Relaxed structures: Fd-3m ZnAl2O4(100) on C2/m Al2O3(100)

1 cell of ZnAl2O4(100) on 2 of Al2O3(100), with [01-1] along [001]; the film is strained by +1.8% and −1.6% in the plane and −0.1% along its normal. The learned potential PET-MAD placed the film on the substrate, for up to three pairs of terminations. DFT then relaxed up to 6 Å on each side of the interface, with the rest of the substrate held and the rest of the film rigid, and the same atoms of each slab alone.

The strained slab of Fd-3m ZnAl2O4(100) alone (18 Al, 36 O and 9 Zn atoms), relaxed in r2SCAN+rVV10:
63
Lattice="0 5.6097 0 -5.8057 0 0 0 0 32" pbc="T T F"
O -4.653 1.105 6.581
O -0.384 3.879 7.083
Al -5.465 5.409 7.188
Zn -4.645 2.53 7.771
Al -1.411 3.998 8.807
O -2.631 5.406 8.776
O -2.783 2.625 8.94
O -0.172 5.572 8.906
Al -1.556 1.193 9.17
O -0.237 2.556 9.174
Zn -4.223 5.503 9.915
O -1.507 3.911 10.839
O -1.568 1.424 10.968
Al -2.973 2.716 10.96
Al -0.059 2.681 11
O -4.397 1.433 11.091
O -4.404 3.949 11.072
Zn -1.503 5.423 12.041
O -5.685 2.692 12.879
O -3.124 2.693 12.879
Al -4.405 1.29 12.997
Al -4.405 4.095 12.997
O -5.685 5.497 13.114
O -3.125 5.497 13.114
Zn -1.502 2.693 13.967
O -4.405 1.135 14.901
O -4.404 4.25 14.901
Al -2.953 5.497 15.01
Al -0.051 5.497 15.01
O -1.502 1.135 15.12
O -1.502 4.25 15.12
Zn -4.405 2.693 16.054
O -2.782 5.497 16.906
O -0.221 5.498 16.906
Al -1.502 1.29 17.024
Al -1.502 4.095 17.024
O -2.782 2.693 17.142
O -0.222 2.692 17.142
Zn -4.405 5.497 17.994
O -1.502 1.445 18.928
O -1.502 3.94 18.929
Al -2.953 2.692 19.038
Al -0.051 2.693 19.038
O -4.405 1.445 19.148
O -4.404 3.94 19.148
Zn -1.567 5.496 20.07
O -5.69 2.685 20.928
O -3.122 2.695 20.95
Al -4.428 4.114 21.038
Al -4.378 1.307 21.076
O -5.707 5.578 21.093
O -3.143 5.503 21.207
Zn -1.496 2.508 21.99
O -4.549 4.261 22.865
Al -0.118 5.559 22.91
O -4.445 1.127 23.124
O -1.381 4.193 23.068
Al -3.025 5.363 23.213
O -1.587 1.025 23.28
Zn -4.522 2.88 24.303
Al -1.558 3.439 24.696
O -3.081 4.194 24.877
O -0.196 2.85 25.423

The interface (50 Al, 84 O and 9 Zn atoms), relaxed in r2SCAN+rVV10:
143
Lattice="0 5.6097 0 -5.8057 0 0 0 0 56" pbc="T T F"
O -4.354 1.139 7.21
O -1.451 1.139 7.21
O -4.355 4.311 7.235
O -1.452 4.311 7.235
Al -2.902 5.534 7.469
Al 0 5.534 7.469
Al -4.354 2.719 8.049
Al -1.451 2.719 8.049
O -5.805 2.703 9.064
O -2.902 2.703 9.064
O -5.805 5.559 9.288
O -2.902 5.559 9.288
Al -4.354 5.522 10.254
Al -1.451 5.522 10.254
Al -5.805 2.798 10.945
Al -2.902 2.798 10.945
O -4.354 3.965 11.038
O -1.451 3.965 11.038
O -4.353 1.454 11.143
O -1.451 1.454 11.143
O -2.903 2.636 12.891
O 0 2.636 12.891
O -2.903 0.106 13.019
O 0 0.106 13.019
Al -4.354 1.284 13.061
Al -1.451 1.284 13.061
Al -2.903 4.162 13.829
Al 0 4.162 13.829
O -4.354 4.113 14.811
O -1.451 4.113 14.811
O -4.354 1.406 14.92
O -1.451 1.406 14.92
Al -2.903 1.357 15.902
Al 0 1.357 15.902
Al -4.354 4.235 16.67
Al -1.451 4.235 16.67
O -2.903 5.413 16.712
O 0 5.413 16.712
O -2.903 2.883 16.84
O 0 2.883 16.84
O -4.354 4.061 18.593
O -1.451 4.061 18.593
O -4.354 1.531 18.721
O -1.451 1.531 18.721
Al -2.903 2.709 18.763
Al 0 2.709 18.763
Al -4.354 5.587 19.531
Al -1.451 5.587 19.531
O -2.903 5.538 20.513
O 0 5.538 20.513
O -2.903 2.831 20.622
O 0 2.831 20.622
Al -4.354 2.782 21.604
Al -1.451 2.782 21.604
Al -2.903 0.05 22.372
Al 0 0.05 22.372
O -4.354 1.228 22.413
O -1.451 1.228 22.413
O -4.354 4.308 22.542
O -1.451 4.308 22.542
O -2.895 5.489 24.296
O -0.01 5.484 24.295
O -2.896 2.97 24.426
O -0.011 2.965 24.42
Al -4.358 4.135 24.47
Al -1.452 4.145 24.482
Al -2.874 1.412 25.216
Al -0.027 1.407 25.211
O -4.353 1.361 26.134
O -1.449 1.366 26.235
O -4.362 4.252 26.331
O -1.458 4.259 26.371
Al -2.928 4.16 27.328
Al -5.796 4.273 27.357
Al -4.407 1.473 27.912
O -2.942 2.578 28.089
O -5.75 0.221 28.187
Al -1.403 1.474 28.171
O -5.785 2.71 28.192
O -2.946 0.066 28.331
O -1.615 1.26 30.021
Al -2.74 5.535 30.196
O -3.726 4.162 30.418
Zn -1.251 2.38 31.45
O -2.836 0.159 32.118
Al -4.148 4.236 32.147
O -5.325 0.071 32.245
O -5.426 2.805 32.396
O -2.854 2.794 32.497
Al -4.148 1.386 32.56
Zn -1.169 0.068 33.239
O -4.14 4.12 34.198
O -4.152 1.641 34.348
O -1.232 1.635 34.45
Al -5.597 2.911 34.353
Al -2.688 2.905 34.357
O -1.238 4.152 34.442
Zn -4.145 0.018 35.406
O -5.764 2.899 36.246
O -2.519 2.899 36.246
Al -1.238 1.497 36.364
Al -1.239 4.301 36.364
O -5.764 0.094 36.482
O -2.518 0.094 36.482
Zn -4.141 2.899 37.334
O -1.239 1.342 38.269
O -1.238 4.457 38.269
Al -5.593 0.094 38.378
Al -2.69 0.094 38.378
O -4.141 1.342 38.488
O -4.141 4.456 38.488
Zn -1.238 2.899 39.422
O -5.422 0.094 40.274
O -2.861 0.095 40.274
Al -4.142 1.497 40.392
Al -4.141 4.302 40.392
O -5.421 2.899 40.509
O -2.861 2.899 40.509
Zn -1.238 0.094 41.362
O -4.141 1.652 42.296
O -4.141 4.147 42.296
Al -5.593 2.899 42.406
Al -2.69 2.899 42.406
O -1.238 1.652 42.515
O -1.238 4.147 42.515
Zn -4.209 0.092 43.438
O -5.763 2.899 44.316
O -2.525 2.89 44.296
Al -1.213 1.513 44.441
Al -1.262 4.317 44.405
O -2.541 0.171 44.458
O -5.786 0.098 44.58
Zn -4.138 2.714 45.363
O -1.382 4.465 46.235
Al -2.763 0.151 46.273
O -4.026 4.396 46.439
O -1.285 1.333 46.496
O -4.229 1.224 46.642
Al -5.67 5.574 46.589
Zn -1.371 3.081 47.666
Al -4.202 3.683 48.079
O -5.728 4.43 48.253
O -2.843 3.079 48.802

The strained slab of Fd-3m ZnAl2O4(100) alone (18 Al, 36 O and 9 Zn atoms), relaxed in r2SCAN+rVV10:
63
Lattice="0 5.6097 0 -5.8057 0 0 0 0 32" pbc="T T F"
O -1.656 1.25 6.572
O -3.633 4.256 7.002
Al -2.591 5.574 7.077
Zn -1.25 2.362 7.977
Al -4.145 4.212 8.749
O -5.311 0.051 8.857
O -2.818 0.13 8.881
O -5.437 2.799 8.995
O -2.866 2.783 9.106
Al -4.157 1.381 9.197
Zn -1.113 0.073 9.92
O -4.154 4.107 10.832
O -4.169 1.637 10.979
Al -5.604 2.91 10.987
Al -2.696 2.903 10.981
O -1.235 1.639 11.087
O -1.242 4.144 11.081
Zn -4.148 0.009 12.037
O -5.77 2.894 12.88
O -2.525 2.894 12.88
Al -1.245 1.492 12.998
Al -1.245 4.296 12.998
O -5.771 0.089 13.116
O -2.525 0.089 13.116
Zn -4.148 2.894 13.968
O -1.245 1.337 14.903
O -1.245 4.452 14.903
Al -5.599 0.089 15.012
Al -2.696 0.089 15.012
O -4.148 1.337 15.122
O -4.148 4.451 15.122
Zn -1.245 2.894 16.056
O -5.428 0.089 16.908
O -2.867 0.09 16.908
Al -4.148 1.492 17.026
Al -4.148 4.297 17.026
O -5.428 2.894 17.143
O -2.868 2.894 17.144
Zn -1.245 0.089 17.996
O -4.147 1.647 18.93
O -4.148 4.142 18.93
Al -5.599 2.894 19.04
Al -2.696 2.894 19.04
O -1.245 1.647 19.149
O -1.245 4.142 19.149
Zn -4.215 0.087 20.072
O -2.531 2.885 20.93
O -5.769 2.894 20.95
Al -1.268 4.312 21.039
O -2.547 0.166 21.092
Al -1.22 1.508 21.075
O -5.792 0.093 21.214
Zn -4.144 2.709 21.997
Al -2.769 0.146 22.907
O -1.389 4.46 22.869
O -1.291 1.329 23.13
O -4.032 4.391 23.073
Al -5.676 5.569 23.223
O -4.236 1.219 23.276
Zn -1.377 3.076 24.3
Al -4.209 3.678 24.713
O -5.734 4.425 24.887
O -2.849 3.074 25.436
